Relaxed crystal structures

POCl3 (P21/c), relaxed in r2SCAN+D4:
{"group": "P2_1/c", "cell": {"a": 10.775, "b": 5.78, "c": 9.045, "beta": 117.84}, "sites": [["P", "4e", 0.2578, 0.1284, 0.054], ["O", "4e", 0.2599, 0.0187, 0.2004], ["Cl", "4e", 0.268, 0.5941, 0.3915], ["Cl", "4e", 0.4172, 0.154, 0.6092], ["Cl", "4e", 0.0851, 0.1865, 0.4186]]}

CPNCl2 (Pnma), relaxed in r2SCAN+D4:
{"group": "Pnma", "cell": {"a": 7.581, "b": 9.101, "c": 6.415}, "sites": [["P", "4c", 0.0419, 0.25, 0.0547], ["C", "4c", 0.0756, 0.25, 0.7761], ["N", "4c", 0.0781, 0.25, 0.5957], ["Cl", "8d", 0.2026, 0.0739, 0.1166]]}

CPNCl2 (P21), relaxed in r2SCAN+D4:
{"group": "P2_1", "cell": {"a": 7.609, "b": 5.997, "c": 5.308, "beta": 100.4}, "sites": [["P", "2a", 0.7554, 0, 0.8474], ["C", "2a", 0.8092, 0.2927, 0.8715], ["N", "2a", -0.1402, 0.4731, -0.0857], ["Cl", "2a", 0.4842, 0.0378, 0.7275], ["Cl", "2a", 0.845, 0.9493, 0.5098]]}

NH4PCl4 (C2/m), relaxed in r2SCAN+D4:
{"group": "C2/m", "cell": {"a": 15.443, "b": 8.075, "c": 6.044, "beta": 101.62}, "sites": [["P", "4i", 0.0914, 0, 0.7716], ["Cl", "4g", 0, 0.2434, 0], ["Cl", "8j", 0.1511, 0.1963, 0.6189], ["Cl", "4i", 0.1825, 0, 0.0783], ["N", "4i", 0.1437, 0.5, 0.188], ["H", "8j", 0.1031, 0.3967, 0.1456], ["H", "4i", 0.1928, 0.5, 0.097], ["H", "4i", 0.1717, 0.5, 0.355]]}

NH4PCl4 (C2/m), relaxed in r2SCAN:
{"group": "C2/m", "cell": {"a": 15.547, "b": 8.355, "c": 6.191, "beta": 99.08}, "sites": [["P", "4i", 0.0974, 0, 0.7765], ["Cl", "4g", 0, 0.2451, 0], ["Cl", "8j", 0.1584, 0.1888, 0.6275], ["Cl", "4i", 0.1818, 0, 0.0738], ["N", "4i", 0.1359, 0.5, 0.1815], ["H", "8j", 0.0967, 0.3996, 0.1365], ["H", "4i", 0.1882, 0.5, 0.1002], ["H", "4i", 0.1578, 0.5, 0.345]]}

NH4PCl4 (P-1), relaxed in r2SCAN+D4:
{"group": "P-1", "cell": {"a": 8.866, "b": 8.788, "c": 5.785, "alpha": 70.31, "beta": 113.24, "gamma": 124.56}, "sites": [["P", "2i", 0.1798, 0.1444, 0.7513], ["Cl", "2i", 0.8664, 0.2295, 0.809], ["Cl", "2i", 0.2218, 0.387, 0.4882], ["Cl", "2i", 0.3877, 0.116, 0.7196], ["Cl", "2i", 0.3258, 0.2633, 1.0805], ["N", "2i", 0.7918, 0.3559, 0.1991], ["H", "2i", 0.8087, 0.2952, 0.3882], ["H", "2i", 0.8059, 0.2939, 0.0911], ["H", "2i", 0.896, 0.4969, 0.1888], ["H", "2i", 0.6607, 0.3429, 0.1293]]}

PH2Cl (P21), relaxed in r2SCAN+D4:
{"group": "P2_1", "cell": {"a": 5.165, "b": 7.83, "c": 4.32, "beta": 128.96}, "sites": [["P", "2a", 0.0518, 0.205, -0.0644], ["Cl", "2a", 0.3404, -0.0065, 0.0147], ["H", "2a", 0.2671, 0.2561, 0.3407], ["H", "2a", -0.1558, 0.1112, -0.0163]]}

(AsH2Cl)(PH2Cl) (P1), relaxed in r2SCAN+D4:
{"group": "P1", "cell": {"a": 5.215, "b": 7.853, "c": 4.351, "alpha": 90.22, "beta": 128.56, "gamma": 90.08}, "sites": [["P", "1a", 0.0518, 0.205, 0.9356], ["Cl", "1a", 0.3347, 0.9909, 0.0084], ["H", "1a", 0.2508, 0.2443, 0.3421], ["H", "1a", 0.8289, 0.1078, 0.9479], ["As", "1a", 0.9761, 0.7027, 0.076], ["Cl", "1a", 0.6668, 0.4757, 0.9767], ["H", "1a", 0.7324, 0.76, 0.6519], ["H", "1a", 0.1677, 0.6018, -0.0179]]}

PH2Cl (P212121), relaxed in r2SCAN+D4:
{"group": "P2_12_12_1", "cell": {"a": 5.147, "b": 7.717, "c": 6.863}, "sites": [["P", "4a", 0.0885, 0.4923, 0.2482], ["Cl", "4a", 0.3339, 0.273, 0.2486], ["H", "4a", -0.07, 0.4351, 0.4044], ["H", "4a", 0.9139, 0.4268, 0.1065]]}

PH2Cl (Pnma), relaxed in r2SCAN+D4:
{"group": "Pbnm", "cell": {"a": 5.151, "b": 7.699, "c": 6.87}, "sites": [["P", "4c", 0.8382, 0.4929, 0.25], ["Cl", "4c", 0.085, 0.2739, 0.25], ["H", "8d", 0.672, 0.4306, 0.399]]}

PH2Cl (Pnma), relaxed in r2SCAN+rVV10:
{"group": "Pbnm", "cell": {"a": 5.104, "b": 7.653, "c": 6.78}, "sites": [["P", "4c", 0.8377, 0.495, 0.25], ["Cl", "4c", 0.0895, 0.2755, 0.25], ["H", "8d", 0.6707, 0.4312, 0.4012]]}

PH2Cl (Cmc21), relaxed in r2SCAN+D4:
{"group": "Cmc2_1", "cell": {"a": 7.113, "b": 5.214, "c": 7.606}, "sites": [["P", "4a", 0, 0.0904, 0.493], ["Cl", "4a", 0, 0.3295, 0.2679], ["H", "8b", 0.1438, 0.9258, 0.4307]]}

PH2Cl (P-1), relaxed in r2SCAN+D4:
{"group": "P-1", "cell": {"a": 4.25, "b": 5.346, "c": 6.801, "alpha": 63.19, "beta": 76.35, "gamma": 74.87}, "sites": [["P", "2i", 0.4183, 0.089, 0.1379], ["Cl", "2i", 0.1499, 0.3447, 0.3147], ["H", "2i", 0.4218, 0.8227, 0.3218], ["H", "2i", 0.7332, 0.1304, 0.1358]]}

PH2Cl (C2/m), relaxed in r2SCAN+D4:
{"group": "C2/m", "cell": {"a": 10.146, "b": 6.5, "c": 4.107, "beta": 107.98}, "sites": [["P", "4i", 0.1212, 0, 0.1232], ["H", "8j", 0.1259, 0.1638, 0.3513], ["Cl", "4i", 0.3397, 0, 0.1736]]}

PH2Cl (Cm), relaxed in r2SCAN+D4:
{"group": "Cm", "cell": {"a": 7.621, "b": 8.159, "c": 4.693, "beta": 106.6}, "sites": [["P", "2a", 0, 0, 0], ["P", "2a", 0.2157, 0, 0.4228], ["Cl", "4b", 0.019, 0.287, 0.0402], ["H", "2a", 0.8584, 0, 0.1401], ["H", "2a", 0.3853, 0, 0.3625], ["H", "4b", 0.2129, 0.1388, 0.5965]]}

PH2Cl (P21/c), relaxed in r2SCAN+D4:
{"group": "P2_1/c", "cell": {"a": 5.149, "b": 7.712, "c": 8.23, "beta": 123.78}, "sites": [["P", "4e", 0.0735, 0.0148, 0.2299], ["H", "4e", 0.139, 0.0255, 0.4214], ["H", "4e", 0.2133, 0.6049, 0.3536], ["Cl", "4e", 0.3416, 0.2343, 0.2603]]}

(AsH2Cl)(PH2Cl) (P1), relaxed in r2SCAN+D4:
{"group": "P1", "cell": {"a": 5.213, "b": 15.726, "c": 4.349, "alpha": 89.98, "beta": 128.59, "gamma": 90.01}, "sites": [["P", "1a", 0.0518, 0.1002, 0.9356], ["Cl", "1a", 0.3375, 0.9933, 0.0125], ["H", "1a", 0.2596, 0.1225, 0.3395], ["H", "1a", 0.8404, 0.0521, 0.9696], ["As", "1a", 0.9729, 0.3496, 0.0698], ["Cl", "1a", 0.668, 0.236, 0.9771], ["H", "1a", 0.7331, 0.3762, 0.6411], ["H", "1a", 0.1735, 0.2987, 0.9904], ["As", "1a", 0.0313, 0.6056, 0.908], ["Cl", "1a", 0.339, 0.4923, 0.0054], ["H", "1a", 0.2744, 0.634, 0.3337], ["H", "1a", 0.8367, 0.5553, -0.002], ["P", "1a", 0.9611, 0.8561, 0.0582], ["Cl", "1a", 0.6729, 0.7495, 0.9774], ["H", "1a", 0.7505, 0.88, 0.6561], ["H", "1a", 0.1681, 0.8083, 0.0159]]}

PH2Cl (P21), relaxed in r2SCAN+D4:
{"group": "P2_1", "cell": {"a": 4.156, "b": 7.834, "c": 4.319, "beta": 104.92}, "sites": [["P", "2a", 0.0517, 0, 0.1162], ["H", "2a", 0.1555, 0.5937, 0.1397], ["H", "2a", 0.2674, 0.9488, 0.9268], ["Cl", "2a", 0.3402, 0.2114, 0.3255]]}

(AsH2Cl)(PH2Cl) (Cm), relaxed in r2SCAN+D4:
{"group": "Cm", "cell": {"a": 7.633, "b": 8.427, "c": 4.722, "beta": 106.22}, "sites": [["As", "2a", 0, 0, 0], ["P", "2a", 0.2369, 0, 0.4295], ["Cl", "4b", 0.0294, 0.29, 0.0475], ["H", "2a", 0.8631, 0, 0.1789], ["H", "2a", 0.4044, 0, 0.3627], ["H", "4b", 0.2365, 0.1341, 0.6045]]}

(AsH2Cl)(PH2Cl) (Cm), relaxed in r2SCAN+D4:
{"group": "Cm", "cell": {"a": 10.525, "b": 6.536, "c": 4.196, "beta": 108.37}, "sites": [["P", "2a", 0.126, 0, 0.128], ["H", "4b", 0.1348, 0.1623, 0.3561], ["Cl", "2a", 0.3264, 0, 0.1368], ["As", "2a", 0.8715, 0, 0.8771], ["H", "4b", 0.8681, 0.1698, 0.6305], ["Cl", "2a", 0.642, 0, 0.7816]]}

(AsH2Cl)(PH2Cl) (P1), relaxed in r2SCAN:
{"group": "P1", "cell": {"a": 5.326, "b": 7.948, "c": 4.489, "alpha": 90.35, "beta": 128.7, "gamma": 89.95}, "sites": [["P", "1a", 0.0518, 0.205, 0.9356], ["Cl", "1a", 0.3272, 0.9924, 0.0085], ["H", "1a", 0.2382, 0.2409, 0.3311], ["H", "1a", 0.8233, 0.1104, 0.9306], ["As", "1a", 0.9697, 0.7023, 0.0683], ["Cl", "1a", 0.6661, 0.4784, 0.9676], ["H", "1a", 0.7339, 0.7591, 0.656], ["H", "1a", 0.162, 0.6033, 0.9824]]}
